Relaxed crystal structures

Ta9O21(AsO4) (I-4), relaxed in r2SCAN:
{"group": "I-4", "cell": {"a": 15.697, "c": 3.828}, "sites": [["Ta", "2a", 0, 0, 0], ["Ta", "8g", 0.22, 0.1043, 0.0046], ["Ta", "8g", 0.1174, 0.3248, -0.0006], ["As", "2c", 0, 0.5, 0.25], ["O", "2b", 0, 0, 0.5], ["O", "8g", 0.1159, 0.052, 0.0015], ["O", "8g", 0.1758, 0.2175, 0.0116], ["O", "8g", 0.2476, 0.3867, 0.0056], ["O", "8g", 0.0106, 0.2795, -0.0047], ["O", "8g", 0.3532, 0.1579, 0.0064], ["O", "8g", 0.073, 0.4463, 0.0144]]}

Ta3NbO4(AsO4)4 (P21), relaxed in r2SCAN:
{"group": "P2_1", "cell": {"a": 5.379, "b": 11.665, "c": 13.45, "beta": 89.99}, "sites": [["Nb", "2a", 0.0118, 0.0004, 0.0467], ["Ta", "2a", 0.989, 0, 0.5454], ["Ta", "2a", 0.5118, 0.1206, 0.2058], ["Ta", "2a", 0.4892, 0.1193, 0.7057], ["As", "2a", 0.4734, 0.4072, 0.1096], ["As", "2a", 0.525, 0.4067, 0.6102], ["As", "2a", 0.0196, 0.7124, 0.1389], ["As", "2a", 0.9799, 0.713, 0.6388], ["O", "2a", 0.9471, 0.6436, 0.0334], ["O", "2a", 0.0528, 0.6431, 0.5339], ["O", "2a", 0.6834, 0.434, 0.0217], ["O", "2a", 0.3142, 0.4334, 0.5225], ["O", "2a", 0.1847, 0.4384, 0.0735], ["O", "2a", 0.813, 0.4388, 0.5732], ["O", "2a", 0.7127, 0.0545, 0.1044], ["O", "2a", 0.2871, 0.0545, 0.6044], ["O", "2a", 0.9845, 0.8532, 0.1164], ["O", "2a", 0.0173, 0.8532, 0.6155], ["O", "2a", 0.4809, 0.266, 0.1353], ["O", "2a", 0.5198, 0.2659, 0.6355], ["O", "2a", 0.212, 0.065, 0.1469], ["O", "2a", 0.7871, 0.0644, 0.6462], ["O", "2a", 0.3101, 0.6852, 0.1761], ["O", "2a", 0.6891, 0.6863, 0.676], ["O", "2a", 0.815, 0.6804, 0.2277], ["O", "2a", 0.1838, 0.6807, 0.7279], ["O", "2a", 0.5463, 0.4765, 0.215], ["O", "2a", 0.4538, 0.4773, 0.715]]}

Ta3NbO4(AsO4)4 (P21), relaxed in r2SCAN:
{"group": "P2_1", "cell": {"a": 13.424, "b": 5.371, "c": 13.497, "beta": 120.12}, "sites": [["Nb", "2a", 0.1095, 0.5072, 0.0489], ["Ta", "2a", 0.61, 0.4952, 0.5496], ["Ta", "2a", 0.4494, 0.5135, 0.8897], ["Ta", "2a", 0.9493, 0.4843, 0.3898], ["As", "2a", 0.3126, 0.0173, 0.1592], ["As", "2a", 0.8126, 0.9837, 0.6591], ["As", "2a", 0.341, 0.0243, 0.6884], ["As", "2a", 0.8409, 0.9735, 0.1887], ["O", "2a", 0.0252, 0.2032, 0.021], ["O", "2a", 0.1129, 0.472, 0.9062], ["O", "2a", 0.1182, 0.5446, 0.2001], ["O", "2a", 0.2632, 0.3087, 0.1339], ["O", "2a", 0.2072, 0.8121, 0.0864], ["O", "2a", 0.5244, 0.7951, 0.5207], ["O", "2a", 0.6131, 0.528, 0.4066], ["O", "2a", 0.6188, 0.4537, 0.7003], ["O", "2a", 0.7624, 0.6924, 0.6336], ["O", "2a", 0.7081, 0.1897, 0.5863], ["O", "2a", 0.4805, 0.2186, 0.9781], ["O", "2a", 0.592, 0.473, 0.8852], ["O", "2a", 0.2979, 0.5614, 0.881], ["O", "2a", 0.3584, 0.312, 0.7415], ["O", "2a", 0.419, 0.8157, 0.7893], ["O", "2a", 0.9804, 0.7801, 0.4777], ["O", "2a", 0.0919, 0.5239, 0.3854], ["O", "2a", 0.7978, 0.4368, 0.3812], ["O", "2a", 0.8583, 0.6851, 0.2413], ["O", "2a", 0.9188, 0.1814, 0.29]]}

Ta3NbO4(AsO4)4 (P4), relaxed in r2SCAN:
{"group": "P4", "cell": {"a": 6.6, "c": 7.985}, "sites": [["Nb", "1a", 0, 0, 0.1412], ["Ta", "1a", 0, 0, 0.641], ["Ta", "1b", 0.5, 0.5, 0.8611], ["Ta", "1b", 0.5, 0.5, 0.3611], ["As", "2c", 0, 0.5, 0], ["As", "2c", 0, 0.5, 0.4998], ["O", "1a", 0, 0, 0.3659], ["O", "1a", 0, 0, 0.8668], ["O", "1b", 0.5, 0.5, 0.633], ["O", "1b", 0.5, 0.5, 0.1331], ["O", "4d", 0.2963, 0.0505, 0.118], ["O", "4d", 0.2955, 0.0503, 0.617], ["O", "4d", 0.204, 0.4499, 0.8819], ["O", "4d", 0.2041, 0.4495, 0.3822]]}
